Relaxed structures: amorphous Zn75In17Sn8 oxide

A learned potential made each cell by melting and quenching, and DFT then relaxed it at 0 K.

A cell of the glass, with its volume free (In8O55Sn4Zn35), relaxed in r2SCAN+rVV10:
102
Lattice="10.6681 0 0 0 10.6681 0 0 0 10.6681" pbc="T T T"
O 5.612 0.551 0.03
O 6.683 3.647 0.096
O 7.285 6.446 0.319
Sn 1.076 8.974 0.52
O 7.819 9.121 0.626
O 8.552 1.519 0.737
Zn 1.046 4.456 0.843
Zn 6.485 1.945 0.951
In 3.517 6.907 0.96
O 9.716 4.439 1.087
Zn 5.819 5 1.224
Zn 4.376 9.993 1.232
Zn 3.564 2.662 1.379
O 10.389 7.639 1.37
Zn 9.025 10.411 1.362
O 0.269 10.57 1.354
O 1.608 2.841 1.823
Zn 6.739 7.779 1.806
O 2.604 8.679 1.906
O 2.277 5.575 2.032
O 3.604 0.837 2.192
Zn 1.591 0.945 2.248
In 8.911 2.854 2.279
O 5.117 6.591 2.333
O 4.822 3.696 2.449
Zn 9.191 5.739 2.492
O 5.632 9.278 2.762
O 6.931 1.699 2.86
O 7.641 4.39 3.037
Zn 9.654 8.381 3.105
O 8.1 7.203 3.177
O 8.962 10.19 3.366
Zn 1.31 6.412 3.473
Zn 1.114 3.489 3.62
Zn 3.744 5.065 3.581
O 10.145 2.354 3.84
Zn 2.173 9.03 3.804
In 6.954 10.477 3.796
O 10.519 5.125 3.856
Zn 4.739 7.856 3.887
Sn 6.178 3.268 4.006
Zn 3.854 0.693 4.087
O 1.635 0.254 4.151
O 0.486 8.029 4.273
Zn 10.3 0.48 4.427
O 3.037 7.018 4.52
Zn 7.198 6.189 4.605
O 2.569 3.942 4.76
O 5.481 4.99 4.821
O 4.922 1.997 5.026
Zn 9.318 3.889 5.045
O 3.764 9.711 5.217
O 7.626 2.945 5.43
O 5.917 7.493 5.452
Zn 10.175 7.076 5.694
O 6.833 10.517 5.82
O 8.63 5.848 5.977
Zn 2.188 0.027 6.18
Zn 2.385 7.762 6.245
O 10.566 0.397 6.315
Zn 1.727 4.722 6.313
Zn 6.692 1.629 6.483
Zn 3.86 2.815 6.475
O 10.65 3.782 6.593
In 4.937 5.913 6.643
In 5.464 9.175 6.612
O 1.04 6.461 6.855
O 9.362 8.373 6.894
Zn 0.552 2.076 7.068
O 2.481 1.638 7.267
O 3.476 4.567 7.343
Zn 9.209 4.729 7.518
O 3.948 7.657 7.49
O 1.72 9.266 7.523
Zn 7.993 7.114 7.561
O 5.567 2.442 7.797
Sn 10.18 9.86 7.887
O 6.456 5.593 8.022
O 4.687 10.303 8.242
O 6.612 8.245 8.305
O 8.348 0.046 8.597
O 8.437 3.531 8.754
Zn 6.413 3.828 8.796
O 0.228 1.067 8.858
In 0.645 6.569 8.9
Sn 3.328 8.956 8.946
O 9.257 6.186 9.009
Zn 4.7 1.403 9.149
Zn 3.244 4.424 9.311
Zn 2.06 1.355 9.353
In 9.076 1.775 9.458
O 1.348 4.766 9.646
Zn 5.867 6.781 9.554
O 10.429 8.703 9.568
In 6.691 9.792 9.638
O 2.151 7.571 10.015
O 3.397 2.559 10.067
O 2.443 10.272 10.209
O 4.483 5.548 10.332
Zn 8.379 4.846 10.368
O 4.726 8.483 10.472
Zn 8.945 7.611 10.594

A cell of the glass, with its volume free (In8O53Sn3Zn35), relaxed in r2SCAN+rVV10:
99
Lattice="10.7381 0 0 0 10.7381 0 0 0 10.7381" pbc="T T T"
In 9.972 3.097 0.015
O 6.527 4.828 0.137
O 7.961 2.515 0.178
O 1.343 3.759 0.174
In 4.5 5.521 0.163
Zn 4.856 8.813 0.452
In 1.85 0.249 0.789
O 2.993 9.233 0.886
O 5.512 7.126 1.108
O 8.826 7.49 1.054
O 0.046 1.555 1.273
O 8.305 10.607 1.548
Zn 4.284 2.896 1.635
O 9.183 4.589 1.573
Zn 7.252 3.751 1.719
O 1.218 6.609 1.68
O 5.774 9.862 1.8
Zn 1.412 2.962 1.926
O 0.544 9.716 1.882
O 2.851 1.662 1.991
O 3.866 4.855 2.144
Zn 10.085 6.364 2.131
In 7.549 8.69 2.231
O 5.944 2.422 2.419
Zn 6.722 0.726 2.633
Zn 1.813 8.362 2.633
Sn 9.962 0.271 2.735
Zn 2.149 5.335 2.962
Zn 9.689 3.49 3.087
In 5.176 6.325 3.118
Zn 4.571 9.614 3.312
O 0.753 3.898 3.432
O 6.715 4.778 3.365
O 3.641 7.864 3.397
O 8.761 1.868 3.466
O 6.79 7.618 3.808
Zn 2.696 1.617 3.947
O 9.068 9.522 3.902
O 0.678 0.919 4.104
O 9.773 6.377 4.062
Zn 5.604 3.314 4.171
Zn 7.915 5.967 4.281
O 3.249 10.591 4.432
O 6.122 10.668 4.377
O 1.343 8.418 4.623
O 3.755 2.996 4.703
O 2.023 5.703 4.837
Zn 10.163 8.146 4.864
Zn 0.236 5.181 5.197
Zn 8.222 2.329 5.27
O 4.757 6.14 5.257
Zn 7.7 9.989 5.281
Zn 1.525 10.185 5.302
Sn 3.047 7.31 5.358
Zn 0.067 1.802 5.685
Zn 6.062 7.567 5.792
Zn 4.686 10.578 5.758
O 6.527 2.928 5.882
O 9.871 3.419 5.889
O 7.507 6.126 6.156
O 4.409 8.694 6.212
O 8.328 0.764 6.482
In 3.88 3.156 6.725
O 0.647 0.342 6.83
O 10.028 8.531 6.799
O 7.172 8.869 6.769
Zn 6.556 4.698 6.879
O 10.424 5.793 7.031
O 4.558 1.115 7.174
Zn 6.584 1.321 7.213
Zn 8.574 7.289 7.221
O 2.412 7.446 7.292
Zn 9.583 10.332 7.494
O 2.112 3.152 7.782
Zn 0.594 7.383 7.799
Sn 9.796 4.114 7.866
O 5.107 4.177 8.023
Zn 3.86 8.282 8.089
Zn 1.252 1.444 8.279
O 7.871 4.146 8.332
Zn 6.941 9.129 8.668
O 10.289 2.373 8.762
Zn 4.398 0.451 9.049
O 7.99 7.455 9.094
O 6.305 1.087 9.203
O 5.01 9.228 9.247
O 8.707 10.086 9.274
In 6.328 3.194 9.53
Zn 2.686 3.182 9.623
O 2.564 0.907 9.663
O 10.022 5.061 9.74
O 0.431 7.766 9.701
O 2.896 6.338 9.952
Zn 9.48 8.531 10.157
In 8.186 5.911 10.417
Zn 7.922 0.652 10.454
O 4.363 3.344 10.497
Zn 1.064 5.672 10.488
Zn 2.062 7.958 10.632

A cell of the glass, with its volume free (In8O55Sn4Zn35), relaxed in r2SCAN+rVV10:
102
Lattice="10.8332 0 0 0 10.8332 0 0 0 10.8332" pbc="T T T"
O 8.656 4.102 0.108
O 2.783 10.422 0.202
O 3.432 2.565 0.324
Zn 10.15 5.233 0.394
O 0.554 1.159 0.512
O 6.113 3.298 0.515
O 7.869 0.205 0.766
Zn 2.469 5.886 0.894
In 10.489 8.088 0.962
O 1.005 4.634 1.237
O 1.671 7.67 1.333
Zn 9.576 0.642 1.428
Zn 0.828 2.817 1.45
Zn 7.742 9.105 1.441
Zn 5.901 6.174 1.577
Zn 6.015 0.551 1.701
Sn 7.823 3.278 1.735
Zn 4.324 3.542 1.696
O 4.111 5.519 1.845
Sn 1.7 10.796 1.851
O 9.861 6.399 2.126
O 10.693 9.954 2.076
O 9.645 2.469 2.197
O 6.817 7.63 2.418
O 7.068 4.844 2.713
O 1.61 1.684 3.021
O 6.848 2.02 2.982
Zn 0.488 5.42 3.005
O 2.631 9.628 3.083
Zn 8.214 6.394 3.185
O 8.179 9.702 3.306
O 5.638 10.457 3.321
O 4.226 3.413 3.624
Zn 1.859 7.879 3.568
Zn 3.961 5.45 3.845
Zn 10.608 2.241 3.97
O 2.073 5.967 4.003
Zn 6.602 8.726 3.985
Zn 9.966 9.681 3.96
Zn 7.548 0.572 4.138
Zn 6.081 3.47 4.345
O 0.106 4.075 4.376
Zn 2.913 2.303 4.503
In 4.069 9.912 4.518
O 9.675 0.74 4.62
O 0.237 8.305 4.594
O 8.525 6.47 5.126
O 5.126 6.016 5.242
O 7.685 3.995 5.415
Zn 9.475 4.668 5.434
O 2.911 8.436 5.421
O 3.59 0.75 5.632
Zn 1.552 4.97 5.663
O 5.683 8.889 5.688
Zn 9.817 7.601 5.972
O 7.244 0.723 6.13
O 8.923 9.36 6.24
O 2.199 3.053 6.255
O 5.408 3.061 6.279
Zn 1.295 9.001 6.257
In 6.88 5.855 6.428
Sn 9.625 0.35 6.635
In 4.118 7.412 6.698
O 0.761 10.766 6.735
In 5.279 1.069 6.84
Zn 7.118 9.358 6.9
Zn 2.248 1.12 7.142
O 9.596 2.288 7.064
In 7.566 2.813 7.136
Zn 3.881 4.029 7.077
O 10.74 4.931 7.077
O 2.77 5.707 7.075
O 0.351 7.771 7.442
Zn 0.453 3.141 7.558
O 5.597 6.68 7.909
O 8.296 7.269 7.912
O 7.698 4.635 8.15
Zn 1.314 6.244 8.345
Zn 9.359 5.598 8.37
O 3.915 1.052 8.486
O 3.52 8.831 8.468
O 6.634 1.717 8.67
O 1.162 1.809 8.743
O 6.525 9.517 8.746
O 9.25 10.686 8.66
In 9.721 8.504 8.838
O 4.674 3.977 8.892
Zn 6.842 7.628 9.276
Zn 4.686 10.085 9.316
Zn 4.495 5.851 9.376
Zn 0.062 0.384 9.529
Zn 7.476 0.17 9.68
O 10.575 6.336 9.706
Sn 5.05 2.287 9.887
O 2.722 6.422 9.858
Zn 7.029 4.661 9.971
Zn 2.413 1.333 10.117
O 0.42 9.291 10.052
In 2.363 8.502 10.174
O 6.115 6.294 10.498
O 5.403 0.454 10.725
O 8.65 8.299 10.762

A cell of the glass, with its volume free (In8O55Sn4Zn35), relaxed in r2SCAN+rVV10:
102
Lattice="10.8049 0 0 0 10.8049 0 0 0 10.8049" pbc="T T T"
O 1.05 0.077 0.136
O 4.503 6.011 0.133
O 1.05 7.342 0.34
O 8.919 7.849 0.313
Sn 7.012 1.499 0.385
O 7.72 5.342 0.5
Zn 3.682 4.261 0.616
O 3.291 9.254 0.656
O 8.484 0.05 0.891
O 6.116 8.558 0.871
Zn 0.508 5.057 1.045
O 0.177 2.865 1.084
In 3.048 7.215 1.09
Zn 6.139 4.456 1.257
O 5.475 0.875 1.552
O 2.28 5.203 1.683
Zn 4.919 9.856 1.675
In 7.288 7.162 1.774
In 10.35 7.779 1.81
O 7.419 2.798 1.946
Zn 2.037 10.045 1.995
Zn 8.561 4.461 2.27
O 4.549 3.841 2.377
O 10.108 5.77 2.39
O 1.957 0.998 2.781
Zn 8.499 10.426 2.8
Sn 0.468 2.259 2.976
O 6.97 5.537 2.991
O 3.888 6.897 3.006
O 8.558 8.468 3.001
O 0.954 8.686 3.039
In 5.666 2.128 3.208
O 3.747 9.812 3.265
Sn 3.19 5.077 3.506
O 9.733 3.459 3.629
O 10.04 0.787 3.779
O 1.784 3.508 3.939
O 7.214 0.542 3.96
Zn 3.028 0.369 4.345
Zn 10.593 5.149 4.284
Zn 4.151 8.258 4.339
In 8.486 2.11 4.654
O 1.69 6.005 4.712
Zn 6.313 5.11 4.775
Zn 8.248 7.777 4.809
O 4.384 1.664 4.852
O 6.735 3.162 4.883
Sn 0.954 7.937 4.9
O 4.358 4.711 5.106
O 10.044 6.948 5.075
O 5.815 8.491 5.145
Zn 2.937 2.829 5.336
Zn 6.71 10.175 5.42
Zn 10.648 0.418 5.636
O 2.72 8.395 5.801
O 7.459 6.232 5.872
O 1.821 0.82 6.005
O 0.157 9.393 6.125
Zn 5.714 2.165 6.248
O 10.491 4.46 6.229
O 8.03 8.995 6.379
Zn 1.45 5.175 6.526
O 9.249 1.517 6.563
Zn 9.169 5.841 6.751
Zn 1.962 9.894 6.94
O 6.381 0.521 6.992
In 6.348 7.681 7.025
O 2.57 3.568 7.077
Zn 4.266 4.64 7.122
Zn 9.85 3.155 7.493
Zn 9.587 8.866 7.483
O 4.837 6.299 7.707
Zn 3.29 7.569 7.674
Zn 1.976 1.798 7.776
O 5.374 3.188 7.829
Zn 8.027 0.713 8.078
O 8.482 4.514 8.242
O 1.966 6.043 8.188
O 9.957 7.102 8.175
O 4.836 8.732 8.337
Zn 5.105 10.599 8.318
O 1.894 8.866 8.527
O 3.373 0.749 8.763
O 0.456 2.509 8.798
Zn 6.95 3.634 8.907
O 9.117 10.108 8.943
O 7.152 7.441 9.047
Zn 1.499 4.369 9.074
Zn 0.812 7.329 9.205
Zn 4.367 2.381 9.326
Zn 5.291 7.044 9.579
O 6.443 0.168 9.728
O 8.321 2.124 9.682
In 8.794 6.154 9.687
Zn 2.571 10.035 9.872
O 2.756 3.231 10.136
O 10.603 4.923 10.079
Zn 9.814 3.156 10.214
In 7.526 9.223 10.206
O 5.81 3.091 10.482
Zn 10.05 10.775 10.469
Zn 1.497 1.912 10.722

A cell of the glass, with its volume free (In8O53Sn3Zn35), relaxed in r2SCAN+rVV10:
99
Lattice="10.787 0 0 0 10.787 0 0 0 10.787" pbc="T T T"
O 2.188 8.064 0.156
O 4.763 6.448 0.334
Zn 5.944 7.97 0.566
O 4.069 0.808 0.699
Zn 7.963 3.153 0.691
Zn 2.43 1.83 0.872
O 10.17 6.145 0.913
In 10.112 0.819 1.048
O 1.369 0.17 1.184
Zn 3.931 4.809 1.157
O 8.028 1.203 1.288
In 0.307 4.205 1.346
O 9.495 9.416 1.308
O 6.288 9.688 1.435
O 5.585 3.513 1.484
O 2.437 3.481 1.822
Zn 2.783 7.43 1.916
Zn 10.096 7.701 2.112
Zn 4.62 10.449 2.185
O 10.733 2.371 2.4
O 8.709 4.14 2.353
Zn 7.955 9.949 2.368
O 3.503 5.887 2.782
Zn 1.446 9.674 2.802
O 3.384 9.156 2.867
O 1.069 7.738 2.996
In 5.544 2.747 3.323
Zn 9.096 2.501 3.392
O 10.753 10.67 3.513
Zn 1.017 1.44 3.683
Zn 2.638 4.224 3.653
O 5.037 0.763 3.877
In 8.286 5.383 3.852
O 9.296 7.167 3.888
Zn 4.755 6.068 4.246
O 7.368 2.422 4.33
O 7.976 9.908 4.29
O 4.555 4.076 4.521
O 0.922 4.741 4.509
Zn 0.483 6.671 4.5
O 2.37 2.298 4.6
O 6.65 6.346 4.722
Zn 3.21 8.641 4.743
Zn 6.671 0.421 4.849
Zn 8.003 8.127 5.069
Zn 9.733 10.675 5.095
Zn 3.566 0.872 5.244
O 9.899 2.091 5.237
O 3.743 7.08 5.543
O 2.401 10.165 5.476
O 8.753 4.727 5.946
In 1.075 3.24 6.004
Sn 8.222 2.713 6.265
Zn 4.572 3.583 6.387
O 0.488 6.917 6.427
O 7.341 0.83 6.595
Zn 2.428 6.393 6.693
In 6.982 5.77 6.809
O 10.112 9.933 6.82
O 4.291 1.661 6.906
O 7.996 7.713 6.94
O 6.478 3.598 6.98
O 2.892 4.294 6.985
Zn 1.232 10.359 6.96
Zn 10.187 5.425 7.164
O 1.057 1.541 7.303
Zn 9.917 8.038 7.531
Zn 6.037 1.632 7.797
Zn 8.86 0.141 8.013
O 8.998 2.171 8.044
O 0.529 4.057 8.001
Zn 2.863 1.428 8.15
O 5.782 6.451 8.264
O 2.464 6.432 8.632
Zn 6.765 8.181 8.666
O 2.661 10.337 8.665
O 9.718 6.259 8.8
Sn 10.766 2.33 8.985
Sn 2.502 4.375 9.003
O 7.807 9.886 9.205
O 10.707 8.594 9.328
O 5.81 1.145 9.571
O 5.097 8.816 9.638
O 10.465 0.465 9.732
O 2.018 2.413 9.669
Zn 3.754 7.44 9.673
O 4.29 3.989 9.81
Zn 5.815 5.293 9.83
Zn 4.35 10.526 9.794
In 0.679 6.745 9.994
O 7.418 4.336 10.142
In 1.334 9.867 10.173
Zn 9.008 8.777 10.298
Zn 8.621 5.782 10.364
O 7.616 7.449 10.509
Zn 7.023 0.091 10.691
O 10.025 2.998 10.737
O 1.633 5.033 10.685
Zn 5.066 2.446 10.762
